Relaxed structures from a DFT study of HCHO adsorbed on Ru/Si-terminated CsCl-type RuSi(110)

They can include metastable forms and reference structures, such as a clean host or a free molecule. Learned potentials proposed many of the starting structures, and made any amorphous part.

A slab (CH2ORu32Si32), relaxed in rev-vdW-DF2 with the first 32 atoms held:
68
Lattice="10.1525 0 0 -3.3842 9.5719 0 0 0 22.5" pbc="T T F"
Ru 0.846 1.196 6
Si 3.384 1.196 6
Ru 5.922 1.196 6
Si 8.46 1.196 6
Si 0 3.59 6
Ru 2.538 3.59 6
Si 5.076 3.59 6
Ru 7.614 3.59 6
Ru -0.846 5.982 6
Si 1.692 5.982 6
Ru 4.23 5.982 6
Si 6.768 5.982 6
Si -1.692 8.375 6
Ru 0.846 8.375 6
Si 3.384 8.375 6
Ru 5.922 8.375 6
Si 0 0 8.072
Ru 2.538 0 8.072
Si 5.076 0 8.072
Ru 7.614 0 8.072
Ru -0.846 2.393 8.072
Si 1.692 2.393 8.072
Ru 4.23 2.393 8.072
Si 6.768 2.393 8.072
Si -1.692 4.786 8.072
Ru 0.846 4.786 8.072
Si 3.384 4.786 8.072
Ru 5.922 4.786 8.072
Ru -2.538 7.179 8.072
Si 0 7.179 8.072
Ru 2.538 7.179 8.072
Si 5.076 7.179 8.072
Ru 0.866 1.208 10.128
Ru 5.921 1.203 10.082
Ru 2.561 3.58 10.116
Ru 7.611 3.603 10.08
Ru -0.854 5.992 10.095
Ru 4.232 5.989 10.085
Ru 0.836 8.378 10.101
Ru 5.93 8.383 10.089
Si 3.397 1.197 10.203
Si 8.455 1.197 10.163
Si -0.013 3.599 10.182
Si 5.102 3.621 10.157
Si 1.689 5.979 10.172
Si 6.773 5.994 10.176
Si -1.684 8.383 10.21
Si 3.384 8.367 10.181
Ru 9.245 2.375 12.117
Ru 0.843 4.798 12.128
Ru 5.92 4.811 12.116
Ru 2.531 7.143 12.127
Ru 7.593 7.181 12.134
Ru 4.229 9.566 12.117
Ru 2.621 0.013 12.161
Ru 4.294 2.362 12.175
Si 3.381 4.744 12.246
Si 1.745 9.528 12.213
Si 6.75 9.546 12.224
Si 6.738 2.382 12.302
Si 8.463 4.773 12.262
Si -0.018 7.205 12.291
Si 5.049 7.172 12.261
Si 1.521 2.457 12.364
O 2.1 1.605 13.796
C 3.401 2.172 14.123
H 3.25 3.119 14.661
H 3.937 1.452 14.755

A slab (CH2ORu32Si32), relaxed in rev-vdW-DF2 with the first 32 atoms held:
68
Lattice="10.1525 0 0 -3.3842 9.5719 0 0 0 22.5" pbc="T T F"
Ru 0.846 1.196 6
Si 3.384 1.196 6
Ru 5.922 1.196 6
Si 8.46 1.196 6
Si 0 3.59 6
Ru 2.538 3.59 6
Si 5.076 3.59 6
Ru 7.614 3.59 6
Ru -0.846 5.982 6
Si 1.692 5.982 6
Ru 4.23 5.982 6
Si 6.768 5.982 6
Si -1.692 8.375 6
Ru 0.846 8.375 6
Si 3.384 8.375 6
Ru 5.922 8.375 6
Si 0 0 8.072
Ru 2.538 0 8.072
Si 5.076 0 8.072
Ru 7.614 0 8.072
Ru -0.846 2.393 8.072
Si 1.692 2.393 8.072
Ru 4.23 2.393 8.072
Si 6.768 2.393 8.072
Si -1.692 4.786 8.072
Ru 0.846 4.786 8.072
Si 3.384 4.786 8.072
Ru 5.922 4.786 8.072
Ru -2.538 7.179 8.072
Si 0 7.179 8.072
Ru 2.538 7.179 8.072
Si 5.076 7.179 8.072
Ru 4.247 6.005 10.047
Ru 0.84 1.19 10.099
Ru 5.884 1.217 10.109
Ru 2.537 3.556 10.064
Ru 7.612 3.582 10.086
Ru -0.844 5.981 10.083
Ru 0.852 8.367 10.096
Ru 5.929 8.385 10.088
Si 3.375 1.18 10.188
Si 8.459 1.195 10.181
Si -0.001 3.588 10.178
Si 5.056 3.623 10.223
Si 1.727 5.962 10.2
Si 6.771 5.989 10.172
Si -1.695 8.375 10.182
Si 3.381 8.369 10.179
Ru 9.3 2.391 12.131
Ru 0.849 4.784 12.121
Ru 5.939 4.823 12.121
Ru -2.535 7.183 12.122
Ru 2.563 7.151 12.146
Ru -0.843 9.563 12.127
Ru 4.218 9.566 12.114
Si 1.689 2.412 12.208
Ru 4.201 2.447 12.22
Si 6.763 2.392 12.225
Si 5.075 0.008 12.271
Si -1.684 4.79 12.272
Si 0.002 7.173 12.25
Si 5.058 7.159 12.276
Si 6.754 9.559 12.269
Si 3.36 4.801 12.814
C 3.925 2.997 14.329
O 3.395 4.332 14.433
H 3.253 2.297 14.844
H 4.93 2.959 14.771

A slab (CH2ORu32Si32), relaxed in rev-vdW-DF2 with the first 32 atoms held:
68
Lattice="10.1525 0 0 -3.3842 9.5719 0 0 0 22.5" pbc="T T F"
Ru 0.846 1.196 6
Si 3.384 1.196 6
Ru 5.922 1.196 6
Si 8.46 1.196 6
Si 0 3.59 6
Ru 2.538 3.59 6
Si 5.076 3.59 6
Ru 7.614 3.59 6
Ru -0.846 5.982 6
Si 1.692 5.982 6
Ru 4.23 5.982 6
Si 6.768 5.982 6
Si -1.692 8.375 6
Ru 0.846 8.375 6
Si 3.384 8.375 6
Ru 5.922 8.375 6
Si 0 0 8.072
Ru 2.538 0 8.072
Si 5.076 0 8.072
Ru 7.614 0 8.072
Ru -0.846 2.393 8.072
Si 1.692 2.393 8.072
Ru 4.23 2.393 8.072
Si 6.768 2.393 8.072
Si -1.692 4.786 8.072
Ru 0.846 4.786 8.072
Si 3.384 4.786 8.072
Ru 5.922 4.786 8.072
Ru -2.538 7.179 8.072
Si 0 7.179 8.072
Ru 2.538 7.179 8.072
Si 5.076 7.179 8.072
Ru 2.522 3.567 10.047
Ru 0.84 1.188 10.088
Ru 5.918 1.207 10.096
Ru 7.614 3.592 10.083
Ru -0.842 5.991 10.086
Ru 4.232 6.016 10.064
Ru 0.886 8.356 10.109
Ru 5.929 8.383 10.098
Si 3.388 1.203 10.179
Si 8.463 1.197 10.182
Si -0.002 3.583 10.173
Si 5.042 3.61 10.2
Si 1.713 5.949 10.223
Si 6.77 5.984 10.178
Si -1.691 8.377 10.181
Si 3.394 8.392 10.188
Ru 2.55 0.005 12.114
Ru 7.612 0.008 12.127
Ru 4.205 2.42 12.145
Ru 9.302 2.388 12.122
Ru 0.83 4.749 12.121
Ru 5.919 4.788 12.121
Ru -2.532 7.18 12.13
Ru 2.566 7.124 12.219
Si 0.005 7.181 12.224
Si 5.079 7.159 12.208
Si 0.015 0.012 12.269
Si 1.709 2.412 12.274
Si 6.766 2.399 12.25
Si 8.454 4.782 12.272
Si 1.693 9.565 12.271
Si 3.411 4.773 12.813
C 2.839 6.575 14.327
O 3.371 5.242 14.432
H 1.831 6.611 14.764
H 3.507 7.277 14.845

A slab (CH2ORu32Si32), relaxed in rev-vdW-DF2 with the first 32 atoms held:
68
Lattice="10.1525 0 0 -3.3842 9.5719 0 0 0 22.5" pbc="T T F"
Ru 0.846 1.196 6
Si 3.384 1.196 6
Ru 5.922 1.196 6
Si 8.46 1.196 6
Si 0 3.59 6
Ru 2.538 3.59 6
Si 5.076 3.59 6
Ru 7.614 3.59 6
Ru -0.846 5.982 6
Si 1.692 5.982 6
Ru 4.23 5.982 6
Si 6.768 5.982 6
Si -1.692 8.375 6
Ru 0.846 8.375 6
Si 3.384 8.375 6
Ru 5.922 8.375 6
Si 0 0 8.072
Ru 2.538 0 8.072
Si 5.076 0 8.072
Ru 7.614 0 8.072
Ru -0.846 2.393 8.072
Si 1.692 2.393 8.072
Ru 4.23 2.393 8.072
Si 6.768 2.393 8.072
Si -1.692 4.786 8.072
Ru 0.846 4.786 8.072
Si 3.384 4.786 8.072
Ru 5.922 4.786 8.072
Ru -2.538 7.179 8.072
Si 0 7.179 8.072
Ru 2.538 7.179 8.072
Si 5.076 7.179 8.072
Ru 0.855 1.198 10.07
Ru 5.929 1.206 10.083
Ru 2.539 3.602 10.078
Ru 7.617 3.604 10.07
Ru 4.23 5.989 10.099
Ru 0.857 8.382 10.062
Ru 5.922 8.376 10.077
Si 3.4 1.203 10.158
Si 8.443 1.179 10.159
Si -0.001 3.576 10.177
Si 5.078 3.588 10.17
Ru -0.832 5.991 10.208
Si 1.695 5.965 10.212
Si 6.762 6.001 10.211
Si -1.699 8.377 10.18
Si 3.372 8.372 10.17
Ru 2.57 0.025 12.085
Ru 9.279 2.33 12.081
Ru 4.235 2.401 12.117
Ru 5.925 4.753 12.12
Ru 2.515 7.194 12.131
Ru 7.541 7.285 12.149
Ru 4.203 9.542 12.118
Si 1.687 2.343 12.244
Ru 0.91 4.649 12.166
Si 5.078 0.025 12.325
Si 10.136 0.014 12.263
Si 6.752 2.354 12.306
Si 8.418 4.676 12.254
Si 3.385 4.798 12.279
Si 5.075 7.162 12.266
Si 0.058 7.284 12.298
O -0.861 6.779 13.717
C -0.789 5.349 13.856
H 0.28 5.037 14.108
H -1.356 5.021 14.741

A slab (CH2ORu32Si32), relaxed in rev-vdW-DF2 with the first 32 atoms held:
68
Lattice="10.1525 0 0 -3.3842 9.5719 0 0 0 22.5" pbc="T T F"
Ru 0.846 1.196 6
Si 3.384 1.196 6
Ru 5.922 1.196 6
Si 8.46 1.196 6
Si 0 3.59 6
Ru 2.538 3.59 6
Si 5.076 3.59 6
Ru 7.614 3.59 6
Ru -0.846 5.982 6
Si 1.692 5.982 6
Ru 4.23 5.982 6
Si 6.768 5.982 6
Si -1.692 8.375 6
Ru 0.846 8.375 6
Si 3.384 8.375 6
Ru 5.922 8.375 6
Si 0 0 8.072
Ru 2.538 0 8.072
Si 5.076 0 8.072
Ru 7.614 0 8.072
Ru -0.846 2.393 8.072
Si 1.692 2.393 8.072
Ru 4.23 2.393 8.072
Si 6.768 2.393 8.072
Si -1.692 4.786 8.072
Ru 0.846 4.786 8.072
Si 3.384 4.786 8.072
Ru 5.922 4.786 8.072
Ru -2.538 7.179 8.072
Si 0 7.179 8.072
Ru 2.538 7.179 8.072
Si 5.076 7.179 8.072
Ru 0.829 1.173 10.046
Ru 5.919 1.197 10.083
Ru 2.538 3.623 10.064
Ru 7.617 3.595 10.086
Ru -0.809 5.961 10.109
Ru 4.235 5.987 10.099
Ru 0.839 8.383 10.096
Ru 5.914 8.365 10.087
Si 3.349 1.217 10.2
Si 8.458 1.189 10.173
Si 0.02 3.557 10.225
Si 5.077 3.591 10.178
Si 1.701 5.999 10.188
Si 6.77 5.984 10.18
Si -1.69 8.383 10.179
Si 3.387 8.376 10.182
Ru 2.514 0.029 12.146
Ru 4.226 2.397 12.121
Ru 9.291 2.356 12.121
Ru 5.931 4.789 12.13
Ru -2.526 7.186 12.114
Ru 2.536 7.188 12.127
Ru 4.228 9.568 12.122
Si 5.075 0.008 12.249
Ru 0.872 4.734 12.22
Si -1.685 4.788 12.224
Si 3.389 4.768 12.207
Si 0.019 0.02 12.277
Si 6.761 2.39 12.272
Si 0 7.172 12.271
Si 5.091 7.193 12.27
Si 1.714 2.378 12.814
C 1.139 4.179 14.328
O 1.682 2.849 14.432
H 0.13 4.205 14.763
H 1.8 4.885 14.847
